Relaxed structures: I41/a CaWO4(001) on P4/mbm RbAlF4(001)

1 cell of CaWO4(001) on 1 of RbAlF4(001), with [010] along [100]; the film is strained by −2.8% and −2.8% in the plane and +2.1% along its normal. The learned potential PET-MAD placed the film on the substrate, for up to three pairs of terminations. DFT then relaxed up to 6 Å on each side of the interface, with the rest of the substrate held and the rest of the film rigid, and the same atoms of each slab alone.

The interface (6 Al, 7 Ca, 24 F, 28 O, 6 Rb and 7 W atoms), relaxed in r2SCAN+rVV10:
78
Lattice="5.0745 0 0 0 5.0745 0 0 0 53.76" pbc="T T F"
Rb 5.069 2.533 7.02
F 2.532 2.54 7.818
F 5.064 5.07 7.817
F 1.499 1.03 9.586
F 4.051 1.52 9.582
Al 2.531 2.537 9.587
F 1.009 3.552 9.585
F 3.562 4.043 9.596
Al 5.068 5.074 9.586
F 5.071 0.003 11.348
F 2.53 2.534 11.349
Rb 2.537 0 12.735
Rb 0 2.537 12.735
F 0 0 14.089
F 2.537 2.537 14.089
Al 0 0 15.852
F 1.515 1.022 15.852
F 4.053 1.515 15.852
Al 2.537 2.537 15.852
F 1.022 3.559 15.852
F 3.559 4.053 15.852
F 0 0 17.614
F 2.537 2.537 17.614
Rb 2.537 0 18.968
Rb 0 2.537 18.968
F 2.539 2.539 20.347
F 0.003 5.074 20.347
Al 0.004 0.001 22.113
F 1.523 1.017 22.113
F 4.047 1.505 22.106
Al 2.541 2.538 22.113
F 1.033 3.569 22.113
F 3.559 4.059 22.114
F 0.004 0.002 23.883
F 2.54 2.536 23.874
Rb 2.542 5.073 24.665
O 1.717 1.357 27.41
O 3.403 3.709 27.409
W 2.561 2.533 28.416
Ca 0.024 5.069 28.381
O 3.849 1.656 29.328
O 1.276 3.41 29.33
O 1.343 0.844 30.253
O 3.782 4.221 30.253
Ca 0.024 2.531 31.216
W 2.561 5.069 31.242
O 3.394 1.235 32.219
O 1.731 3.825 32.215
O 0.868 1.209 33.103
O 4.257 3.852 33.105
Ca 2.562 2.532 34.102
W 0.025 5.069 34.102
O 3.888 0.844 35.102
O 1.249 4.232 35.094
O 1.246 1.696 35.98
O 3.89 3.38 35.974
W 0.025 2.532 36.976
Ca 2.563 5.07 36.974
O 4.257 1.313 37.971
O 0.867 3.748 37.973
O 1.719 1.315 38.849
O 3.405 3.746 38.847
W 2.562 2.532 39.846
Ca 0.025 5.069 39.847
O 3.786 1.695 40.838
O 1.351 3.381 40.846
O 1.319 0.824 41.753
O 3.816 4.251 41.757
W 2.563 5.069 42.726
Ca 0.025 2.533 42.759
O 3.4 1.225 43.706
O 1.724 3.839 43.706
O 0.897 1.272 44.666
O 4.226 3.792 44.664
Ca 2.561 2.533 45.576
W 0.022 5.07 45.591
O 3.924 0.862 46.584
O 1.189 4.2 46.586

The strained slab of I41/a CaWO4(001) alone (7 Ca, 28 O and 7 W atoms), relaxed in r2SCAN+rVV10:
42
Lattice="5.0745 0 0 0 5.0745 0 0 0 33.6" pbc="T T F"
O 1.701 1.377 7.217
O 3.431 3.688 7.217
W 2.568 2.531 8.228
Ca 0.032 5.067 8.216
O 3.845 1.644 9.147
O 1.295 3.418 9.152
O 1.345 0.845 10.071
O 3.795 4.215 10.071
Ca 0.031 2.528 11.04
W 2.568 5.065 11.053
O 3.397 1.23 12.034
O 1.741 3.823 12.031
O 0.875 1.205 12.929
O 4.264 3.848 12.931
Ca 2.57 2.528 13.929
W 0.032 5.065 13.928
O 3.895 0.84 14.929
O 1.256 4.228 14.92
O 1.254 1.692 15.807
O 3.897 3.376 15.801
W 0.032 2.528 16.802
Ca 2.57 5.066 16.8
O 4.264 1.309 17.797
O 0.874 3.744 17.8
O 1.727 1.311 18.676
O 3.412 3.742 18.674
W 2.569 2.528 19.673
Ca 0.032 5.065 19.673
O 3.793 1.691 20.664
O 1.358 3.377 20.673
O 1.326 0.82 21.58
O 3.823 4.247 21.584
Ca 0.033 2.529 22.585
W 2.57 5.065 22.552
O 3.407 1.221 23.532
O 1.731 3.836 23.533
O 0.904 1.268 24.492
O 4.234 3.788 24.49
Ca 2.568 2.529 25.402
W 0.03 5.066 25.418
O 3.931 0.859 26.41
O 1.196 4.196 26.412
